Relaxed structures: P-31m Li2ZrF6(10-10) on Pnma P2O5(100)

3 cells of Li2ZrF6(10-10) on 2 of P2O5(100), with [1-210] along [010]; the film is strained by +2.6% and −0.4% in the plane and −0.5% along its normal. The learned potential PET-MAD placed the film on the substrate, for up to three pairs of terminations. DFT then relaxed up to 6 Å on each side of the interface, with the rest of the substrate held and the rest of the film rigid, and the same atoms of each slab alone.

The interface (90 F, 30 Li, 80 O, 32 P and 15 Zr atoms), relaxed in r2SCAN+rVV10:
247
Lattice="4.8876 0 0 0 14.1895 0 0 0 53.76" pbc="T T F"
O 3.651 6.561 6.694
O 3.651 13.655 6.694
P 3.666 5.934 7.987
P 3.666 13.029 7.987
O 0.006 4.971 8.269
O 2.451 4.96 8.286
O 0.006 12.065 8.269
O 2.451 12.054 8.286
O 3.665 2.228 8.394
O 3.665 9.322 8.394
P 1.223 4.912 9.277
O 3.667 6.874 9.271
P 1.223 12.006 9.277
O 3.667 13.969 9.271
P 3.665 1.339 9.53
P 3.665 8.433 9.53
O 1.217 3.374 9.628
O 1.217 10.468 9.628
O 1.219 5.878 10.351
O 1.219 12.973 10.351
O 0.008 1.429 10.52
O 2.433 1.428 10.519
O 0.008 8.523 10.52
O 2.433 8.523 10.519
P 1.22 2.371 10.838
P 1.22 9.466 10.838
O 3.665 4.155 11.189
O 3.665 11.25 11.189
O 1.221 2.894 12.195
O 1.221 9.989 12.195
P 3.666 4.648 12.557
P 3.666 11.743 12.557
O 2.451 5.58 12.905
O 4.88 5.58 12.905
O 2.451 12.675 12.905
O 4.88 12.675 12.905
O 3.666 1.127 12.988
O 3.666 8.222 12.988
O 3.666 3.616 13.736
O 3.666 10.711 13.736
P 1.222 5.626 13.885
P 1.222 12.721 13.885
P 3.666 2.079 14.069
P 3.666 9.174 14.069
O 1.222 0.068 14.218
O 1.222 7.163 14.218
O 0.007 2.032 15.049
O 2.437 2.032 15.049
O 1.222 4.675 14.966
O 0.007 9.127 15.049
O 2.437 9.127 15.049
O 1.222 11.77 14.966
P 1.222 1.107 15.39
P 1.222 8.202 15.39
O 3.666 6.475 15.718
O 3.666 13.57 15.718
O 1.222 0.62 16.759
O 1.222 7.714 16.759
P 3.666 5.988 17.087
P 3.666 13.082 17.087
O 2.451 5.062 17.428
O 4.88 5.062 17.428
O 2.451 12.157 17.428
O 4.88 12.157 17.428
O 3.666 2.42 17.511
O 3.666 9.515 17.511
O 3.666 7.026 18.259
O 3.666 14.121 18.259
P 1.222 5.016 18.408
P 1.222 12.111 18.408
P 3.666 1.468 18.592
P 3.666 8.563 18.592
O 1.222 3.479 18.741
O 1.222 10.574 18.741
O 1.222 5.967 19.489
O 1.222 13.062 19.489
O 0.007 1.515 19.573
O 2.437 1.515 19.573
O 0.007 8.61 19.573
O 2.437 8.61 19.573
P 1.221 2.446 19.918
P 1.223 9.541 19.925
O 3.641 4.185 20.225
O 3.699 11.258 20.349
O 1.207 2.947 21.284
O 1.239 10.029 21.296
P 3.617 4.72 21.579
P 3.733 11.776 21.708
O 2.413 5.677 21.878
O 4.833 5.656 21.903
O 0.058 12.728 22.007
O 2.517 12.714 22.045
O 3.63 1.212 22.101
O 3.704 8.301 22.163
O 3.553 3.727 22.793
P 1.188 5.754 22.874
O 3.794 10.78 22.929
P 1.274 12.832 23.013
O 1.19 7.319 23.121
O 1.267 0.21 23.227
P 3.673 2.2 23.157
P 3.681 9.241 23.261
O 0.118 2.268 23.986
O 1.196 4.871 24.013
O 2.361 9.272 24.121
O 1.261 11.97 24.171
O 2.553 2.055 24.276
P 1.21 1.227 24.442
O 4.819 9.054 24.363
P 1.26 8.185 24.452
O 1.514 7.434 25.649
O 0.961 0.662 25.742
F 4.644 2.993 27.268
F 2.705 5.131 27.261
F 4.402 7.703 27.278
F 2.649 9.93 27.259
F 4.61 12.421 27.316
F 2.944 0.551 27.37
Li 1.225 6.464 27.369
Li 1.231 1.633 27.494
Li 1.206 11.217 27.484
F 2.087 2.809 28.702
Zr 3.672 4.076 28.656
F 0.348 5.367 28.659
F 1.976 7.583 28.702
Zr 3.579 8.823 28.687
F 0.302 10.066 28.67
F 2.103 12.308 28.699
Zr 3.722 13.538 28.736
F 0.467 0.552 28.783
F 4.489 2.874 30.09
F 2.849 5.289 30.077
Li 1.191 6.443 30.123
F 4.418 7.623 30.094
F 2.797 10.046 30.117
F 2.89 0.548 30.151
Li 1.248 1.726 30.173
Li 1.208 11.175 30.177
F 4.509 12.306 30.154
Li 3.677 1.729 31.525
F 2.04 2.877 31.546
F 0.404 5.292 31.535
Li 3.646 6.442 31.51
F 2.011 7.601 31.533
F 0.391 10.017 31.544
Li 3.656 11.174 31.538
F 2.035 12.331 31.547
F 0.414 0.576 31.552
F 2.839 0.575 32.946
F 4.479 2.865 32.945
Zr 1.216 4.083 32.946
F 2.839 5.305 32.946
F 4.479 7.595 32.945
Zr 1.216 8.813 32.946
F 2.839 10.035 32.946
F 4.479 12.324 32.945
Zr 1.216 13.543 32.946
F 0.413 0.562 34.358
Li 3.659 1.718 34.353
F 2.017 2.874 34.357
F 0.413 5.292 34.358
Li 3.659 6.448 34.353
F 2.017 7.604 34.357
F 0.413 10.022 34.358
Li 3.659 11.178 34.353
F 2.017 12.333 34.357
F 2.858 0.564 35.762
Li 1.215 1.719 35.762
F 4.459 2.878 35.755
F 2.858 5.294 35.762
Li 1.215 6.449 35.762
F 4.459 7.608 35.755
F 2.858 10.024 35.762
Li 1.215 11.178 35.762
F 4.459 12.338 35.755
F 0.395 0.575 37.171
F 2.036 2.865 37.17
Zr 3.66 4.083 37.171
F 0.395 5.305 37.171
F 2.036 7.595 37.17
Zr 3.66 8.813 37.171
F 0.395 10.035 37.171
F 2.036 12.324 37.17
Zr 3.66 13.543 37.171
F 2.857 0.562 38.583
Li 1.216 1.718 38.578
F 4.46 2.874 38.582
F 2.857 5.292 38.583
Li 1.216 6.448 38.578
F 4.46 7.604 38.582
F 2.857 10.022 38.583
Li 1.216 11.178 38.578
F 4.46 12.333 38.582
F 0.414 0.564 39.987
Li 3.659 1.719 39.987
F 2.015 2.878 39.98
F 0.414 5.294 39.987
Li 3.659 6.449 39.987
F 2.015 7.608 39.98
F 0.414 10.024 39.987
Li 3.659 11.178 39.987
F 2.015 12.338 39.98
F 2.839 0.575 41.396
F 4.479 2.865 41.395
Zr 1.216 4.083 41.396
F 2.839 5.305 41.396
F 4.479 7.595 41.395
Zr 1.216 8.813 41.396
F 2.839 10.035 41.396
F 4.479 12.324 41.395
Zr 1.216 13.543 41.396
F 0.404 0.566 42.802
Li 3.66 1.715 42.815
F 2.026 2.867 42.8
F 0.404 5.296 42.802
Li 3.66 6.445 42.815
F 2.026 7.597 42.8
F 0.404 10.026 42.802
Li 3.66 11.175 42.815
F 2.026 12.327 42.8
F 2.846 0.556 44.236
Li 1.215 1.721 44.179
F 4.47 2.881 44.235
F 2.846 5.285 44.236
Li 1.215 6.451 44.179
F 4.47 7.61 44.235
F 2.846 10.015 44.236
Li 1.215 11.181 44.179
F 4.47 12.34 44.235
F 0.348 0.623 45.646
F 2.079 2.814 45.644
F 0.348 5.353 45.646
F 2.079 7.544 45.644
F 0.348 10.083 45.646
F 2.079 12.274 45.644
Zr 3.658 4.083 45.665
Zr 3.658 8.813 45.665
Zr 3.658 13.543 45.665
Li 1.214 1.719 46.877
Li 1.214 6.449 46.877
Li 1.214 11.179 46.877
F 2.686 0.445 47.042
F 4.627 2.99 47.043
F 2.686 5.175 47.042
F 4.627 7.72 47.043
F 2.686 9.905 47.042
F 4.627 12.45 47.043

The strained slab of P-31m Li2ZrF6(10-10) alone (90 F, 30 Li and 15 Zr atoms), relaxed in r2SCAN+rVV10:
135
Lattice="4.8876 0 0 0 14.1895 0 0 0 33.6" pbc="T T F"
F 2.699 0.448 6.935
F 4.623 2.997 6.934
F 2.699 5.178 6.935
F 4.623 7.727 6.934
F 2.699 9.908 6.935
F 4.623 12.456 6.934
Li 1.217 1.723 7.088
Li 1.217 6.453 7.088
Li 1.217 11.183 7.088
F 0.353 0.628 8.331
F 2.082 2.817 8.331
Zr 3.662 4.087 8.315
F 0.353 5.358 8.331
F 2.082 7.546 8.331
Zr 3.662 8.817 8.315
F 0.353 10.088 8.331
F 2.082 12.276 8.331
Zr 3.662 13.547 8.315
F 2.848 0.559 9.744
F 4.476 2.886 9.743
F 2.848 5.288 9.744
F 4.476 7.615 9.743
F 2.848 10.018 9.744
F 4.476 12.345 9.743
Li 1.218 1.722 9.791
Li 1.218 6.451 9.791
Li 1.218 11.181 9.791
F 0.407 0.569 11.172
Li 3.662 1.722 11.153
F 2.03 2.874 11.171
F 0.407 5.299 11.172
Li 3.662 6.451 11.153
F 2.03 7.604 11.171
F 0.407 10.029 11.172
Li 3.662 11.181 11.153
F 2.03 12.334 11.171
F 2.842 0.578 12.576
F 4.482 2.868 12.575
Zr 1.219 4.086 12.576
F 2.842 5.308 12.576
F 4.482 7.597 12.575
Zr 1.219 8.816 12.576
F 2.842 10.037 12.576
F 4.482 12.327 12.575
Zr 1.219 13.546 12.576
F 0.416 0.565 13.988
Li 3.662 1.721 13.983
F 2.019 2.877 13.987
F 0.416 5.295 13.988
Li 3.662 6.451 13.983
F 2.019 7.607 13.987
F 0.416 10.025 13.988
Li 3.662 11.181 13.983
F 2.019 12.336 13.987
F 2.861 0.567 15.392
Li 1.218 1.722 15.392
F 4.462 2.881 15.385
F 2.861 5.297 15.392
Li 1.218 6.452 15.392
F 4.462 7.611 15.385
F 2.861 10.027 15.392
Li 1.218 11.181 15.392
F 4.462 12.341 15.385
F 0.398 0.578 16.801
F 2.039 2.868 16.8
Zr 3.663 4.086 16.801
F 0.398 5.308 16.801
F 2.039 7.597 16.8
Zr 3.663 8.816 16.801
F 0.398 10.037 16.801
F 2.039 12.327 16.8
Zr 3.663 13.546 16.801
F 2.86 0.565 18.212
Li 1.218 1.721 18.208
F 4.463 2.877 18.212
F 2.86 5.295 18.212
Li 1.218 6.451 18.208
F 4.463 7.607 18.212
F 2.86 10.025 18.212
Li 1.218 11.181 18.208
F 4.463 12.336 18.212
F 0.417 0.567 19.617
Li 3.662 1.722 19.617
F 2.018 2.881 19.61
F 0.417 5.297 19.617
Li 3.662 6.452 19.617
F 2.018 7.611 19.61
F 0.417 10.027 19.617
Li 3.662 11.181 19.617
F 2.018 12.341 19.61
F 2.842 0.578 21.026
F 4.482 2.868 21.025
Zr 1.219 4.086 21.026
F 2.842 5.308 21.026
F 4.482 7.597 21.025
Zr 1.219 8.816 21.026
F 2.842 10.037 21.026
F 4.482 12.327 21.025
Zr 1.219 13.546 21.026
F 0.407 0.569 22.432
Li 3.663 1.718 22.444
F 2.028 2.87 22.43
F 0.407 5.299 22.432
Li 3.663 6.448 22.444
F 2.028 7.6 22.43
F 0.407 10.029 22.432
Li 3.663 11.178 22.444
F 2.028 12.33 22.43
Li 1.218 1.724 23.809
Li 1.218 6.454 23.809
Li 1.218 11.184 23.809
F 2.849 0.559 23.866
F 4.473 2.884 23.865
F 2.849 5.288 23.866
F 4.473 7.613 23.865
F 2.849 10.018 23.866
F 4.473 12.343 23.865
F 0.351 0.626 25.276
F 2.082 2.817 25.273
Zr 3.661 4.086 25.294
F 0.351 5.356 25.276
F 2.082 7.547 25.273
Zr 3.661 8.816 25.294
F 0.351 10.086 25.276
F 2.082 12.276 25.273
Zr 3.661 13.546 25.294
Li 1.217 1.722 26.507
Li 1.217 6.452 26.507
Li 1.217 11.182 26.507
F 2.689 0.448 26.672
F 4.63 2.993 26.673
F 2.689 5.178 26.672
F 4.63 7.723 26.673
F 2.689 9.908 26.672
F 4.63 12.453 26.673
